Relaxed structures: P4/mmm TaRu(110) on R-3m LaCuO2(01-12)

7 cells of TaRu(110) on 4 of LaCuO2(01-12), with [1-12] along [2-1-10]; the film is strained by −4.2% and −4.8% in the plane and +5.9% along its normal. The learned potential PET-MAD placed the film on the substrate, for up to three pairs of terminations. DFT then relaxed up to 6 Å on each side of the interface, with the rest of the substrate held and the rest of the film rigid, and the same atoms of each slab alone.

The interface (24 Cu, 24 La, 48 O, 42 Ru and 42 Ta atoms), relaxed in r2SCAN+rVV10:
180
Lattice="-7.6638 0 0 -3.8319 -12.1079 0 0 0 44.8" pbc="T T F"
O -7.66 -7.459 7.197
O -3.828 -7.459 7.197
O -7.66 -1.405 7.197
O -3.828 -1.405 7.197
La -9.576 -6.258 7.682
La -5.744 -6.258 7.682
La -5.744 -0.204 7.682
La -1.912 -0.204 7.682
Cu -7.657 -9.144 7.773
Cu -3.825 -9.144 7.773
Cu -7.657 -3.09 7.773
Cu -3.825 -3.09 7.773
O -7.659 -10.866 8.277
O -3.827 -10.866 8.277
O -7.659 -4.812 8.277
O -3.827 -4.812 8.277
O -9.575 -6.251 10.031
O -5.743 -6.251 10.031
O -5.743 -0.198 10.031
O -1.911 -0.198 10.031
La -7.663 -10.926 10.675
La -3.832 -10.926 10.675
Cu -9.576 -7.923 10.701
Cu -5.744 -7.923 10.701
La -7.663 -4.872 10.675
La -3.832 -4.872 10.675
Cu -5.744 -1.869 10.701
Cu -1.912 -1.869 10.701
O -9.579 -9.6 11.346
O -5.747 -9.6 11.346
O -5.747 -3.546 11.346
O -1.915 -3.546 11.346
O -7.664 -11.044 13.109
O -3.832 -11.044 13.109
O -7.664 -4.99 13.109
O -3.832 -4.99 13.109
La -9.58 -9.692 13.767
La -5.748 -9.692 13.767
Cu -7.664 -6.665 13.767
Cu -3.832 -6.665 13.767
La -5.748 -3.638 13.767
La -1.916 -3.638 13.767
Cu -7.664 -0.611 13.767
Cu -3.832 -0.611 13.767
O -7.664 -8.34 14.424
O -3.832 -8.34 14.424
O -7.664 -2.286 14.424
O -3.832 -2.286 14.424
O -9.58 -9.832 16.198
O -5.748 -9.832 16.198
O -5.748 -3.777 16.198
O -1.916 -3.777 16.198
Cu -9.58 -11.506 16.856
Cu -5.748 -11.506 16.856
La -7.664 -8.479 16.856
La -3.832 -8.479 16.856
Cu -5.748 -5.452 16.856
Cu -1.916 -5.452 16.856
La -7.664 -2.425 16.856
La -3.832 -2.425 16.856
O -9.58 -7.127 17.513
O -5.748 -7.127 17.513
O -5.748 -1.073 17.513
O -1.916 -1.073 17.513
O -7.649 -8.605 19.285
O -3.872 -8.633 19.259
O -7.65 -2.654 19.343
O -3.813 -2.547 19.274
Cu -7.62 -10.295 19.83
Cu -3.863 -10.322 19.816
Cu -3.811 -4.227 19.847
La -5.737 -7.236 19.938
La -9.619 -7.319 19.989
Cu -7.676 -4.338 20.001
La -5.718 -1.256 19.951
La -1.907 -1.272 19.989
O -3.824 -11.982 20.47
O -7.615 -11.939 20.507
O -3.824 -5.853 20.538
O -7.692 -6.002 20.71
O -9.843 -7.604 22.308
O -5.47 -7.445 22.317
O -5.662 -0.988 22.33
O -1.926 -0.967 22.441
La -11.405 -11.872 22.832
La -7.644 -11.594 22.93
La -3.897 -5.811 22.932
La -7.693 -6.775 23.035
O -6.254 -4.585 23.543
O -9.689 -10.65 23.823
O -7.183 -9.235 23.762
Cu -5.203 -8.569 23.894
O -1.759 -5.382 23.911
Cu -5.44 -1.996 23.934
Cu -2.765 -8.514 23.993
Cu -1.951 -1.931 24.077
Ta -6.439 -4.106 25.315
Ta -9.784 -10.8 25.723
Ta -7.115 -9.134 25.668
Ta -9.32 -5.588 25.76
Ta -3.787 -2.201 26.001
Ta -4.314 -7.396 26.102
Ta -1.023 -0.497 26.071
Ru -4.58 -10.031 26.187
Ru -6.263 -1.32 26.223
Ru -7.343 -11.683 26.309
Ru -6.825 -6.524 26.298
Ru -4.129 -4.807 26.332
Ru -1.258 -3.108 26.289
Ru -9.484 -8.264 26.376
Ta -5.947 -10.742 28.31
Ta -8.143 -7.378 28.339
Ta -7.476 -2.404 28.311
Ru -11.341 -11.868 28.403
Ta -3.148 -9.26 28.384
Ru -5.574 -8.157 28.425
Ta -5.519 -5.443 28.378
Ta -2.672 -3.914 28.354
Ru -4.928 -2.845 28.45
Ru -2.369 -1.298 28.422
Ta -4.942 -0.292 28.362
Ru -8.301 -9.887 28.458
Ru -3.023 -6.543 28.457
Ru -8.028 -4.886 28.482
Ru -7.162 -11.577 30.646
Ta -9.73 -10.952 30.668
Ru -4.535 -9.918 30.672
Ta -7.051 -9.068 30.69
Ru -9.599 -8.273 30.673
Ta -4.395 -7.235 30.665
Ru -6.932 -6.579 30.678
Ta -9.289 -5.663 30.692
Ru -3.908 -4.616 30.666
Ta -6.473 -4.007 30.675
Ru -1.338 -3.037 30.671
Ta -3.834 -2.001 30.686
Ru -6.394 -1.429 30.674
Ta -1.029 -0.451 30.655
Ta -5.973 -10.806 32.931
Ta -3.236 -9.076 32.931
Ta -8.163 -7.347 32.931
Ta -5.426 -5.617 32.931
Ta -2.689 -3.887 32.931
Ta -7.616 -2.157 32.931
Ta -4.879 -0.428 32.931
Ru -11.178 -11.671 32.967
Ru -8.441 -9.941 32.967
Ru -5.704 -8.212 32.967
Ru -2.967 -6.482 32.967
Ru -7.894 -4.752 32.967
Ru -5.157 -3.023 32.967
Ru -2.42 -1.293 32.967
Ru -7.345 -11.671 35.188
Ru -4.608 -9.941 35.188
Ru -9.535 -8.212 35.188
Ru -6.798 -6.482 35.188
Ru -4.061 -4.752 35.188
Ru -1.324 -3.023 35.188
Ru -6.25 -1.293 35.188
Ta -9.807 -10.804 35.265
Ta -7.07 -9.074 35.265
Ta -4.333 -7.345 35.265
Ta -9.26 -5.615 35.265
Ta -6.523 -3.885 35.265
Ta -3.786 -2.156 35.265
Ta -1.049 -0.426 35.265
Ru -11.179 -11.668 37.344
Ru -8.442 -9.939 37.344
Ru -5.705 -8.209 37.344
Ru -2.968 -6.479 37.344
Ru -7.894 -4.75 37.344
Ru -5.157 -3.02 37.344
Ru -2.42 -1.29 37.344
Ta -5.974 -10.803 37.629
Ta -3.237 -9.073 37.629
Ta -8.164 -7.343 37.629
Ta -5.427 -5.614 37.629
Ta -2.69 -3.884 37.629
Ta -7.616 -2.154 37.629
Ta -4.879 -0.425 37.629

The strained slab of P4/mmm TaRu(110) alone (42 Ru and 42 Ta atoms), relaxed in r2SCAN+rVV10:
84
Lattice="-7.6638 0 0 -3.8319 -12.1079 0 0 0 25.6" pbc="T T F"
Ta -7.007 -9.027 6.93
Ta -9.741 -10.791 7.029
Ta -4.27 -7.261 6.983
Ta -6.487 -3.843 6.982
Ta -3.763 -2.064 6.967
Ta -1.015 -0.329 7.021
Ta -9.211 -5.562 7.105
Ru -7.29 -11.596 7.319
Ru -4.524 -9.835 7.319
Ru -9.476 -8.18 7.323
Ru -6.729 -6.435 7.342
Ru -4.018 -4.668 7.345
Ru -1.305 -2.947 7.323
Ru -6.236 -1.27 7.326
Ru -11.126 -11.622 9.434
Ta -5.986 -10.531 9.368
Ru -8.553 -10.077 9.427
Ta -3.142 -9.01 9.405
Ru -5.434 -8.02 9.431
Ta -8.011 -7.494 9.371
Ru -2.828 -6.362 9.434
Ta -5.377 -5.551 9.422
Ru -7.946 -4.766 9.441
Ta -2.761 -3.617 9.404
Ru -5.326 -3.094 9.433
Ta -7.627 -2.138 9.377
Ru -2.188 -1.022 9.426
Ta -4.76 -0.577 9.423
Ru -7.142 -11.528 11.703
Ta -9.671 -10.909 11.701
Ru -4.455 -9.832 11.692
Ta -7 -9.025 11.682
Ru -9.534 -8.216 11.702
Ta -4.322 -7.173 11.736
Ru -6.872 -6.508 11.698
Ta -9.223 -5.588 11.661
Ru -3.871 -4.577 11.706
Ta -6.439 -3.97 11.738
Ru -1.277 -2.965 11.707
Ta -3.793 -1.967 11.693
Ru -6.362 -1.386 11.679
Ta -0.979 -0.33 11.693
Ru -11.118 -11.625 13.997
Ta -5.914 -10.759 13.962
Ru -8.381 -9.895 13.997
Ta -3.176 -9.03 13.962
Ru -5.644 -8.165 13.997
Ta -8.103 -7.3 13.962
Ru -2.907 -6.436 13.997
Ta -5.366 -5.57 13.962
Ru -7.834 -4.706 13.997
Ta -2.629 -3.841 13.962
Ru -5.097 -2.976 13.997
Ta -7.556 -2.111 13.962
Ru -2.36 -1.246 13.997
Ta -4.819 -0.381 13.962
Ru -7.285 -11.625 16.218
Ru -4.548 -9.895 16.218
Ru -9.475 -8.165 16.218
Ru -6.738 -6.436 16.218
Ru -4.001 -4.706 16.218
Ru -1.264 -2.976 16.218
Ru -6.191 -1.246 16.218
Ta -9.748 -10.758 16.295
Ta -7.011 -9.028 16.295
Ta -4.274 -7.298 16.295
Ta -9.2 -5.569 16.295
Ta -6.463 -3.839 16.295
Ta -3.726 -2.109 16.295
Ta -0.989 -0.379 16.295
Ru -11.119 -11.622 18.375
Ru -8.382 -9.892 18.375
Ru -5.645 -8.163 18.375
Ru -2.908 -6.433 18.375
Ru -7.835 -4.703 18.375
Ru -5.098 -2.974 18.375
Ru -2.361 -1.244 18.375
Ta -5.914 -10.756 18.659
Ta -3.177 -9.027 18.659
Ta -8.104 -7.297 18.659
Ta -5.367 -5.567 18.659
Ta -2.63 -3.838 18.659
Ta -7.556 -2.108 18.659
Ta -4.819 -0.378 18.659
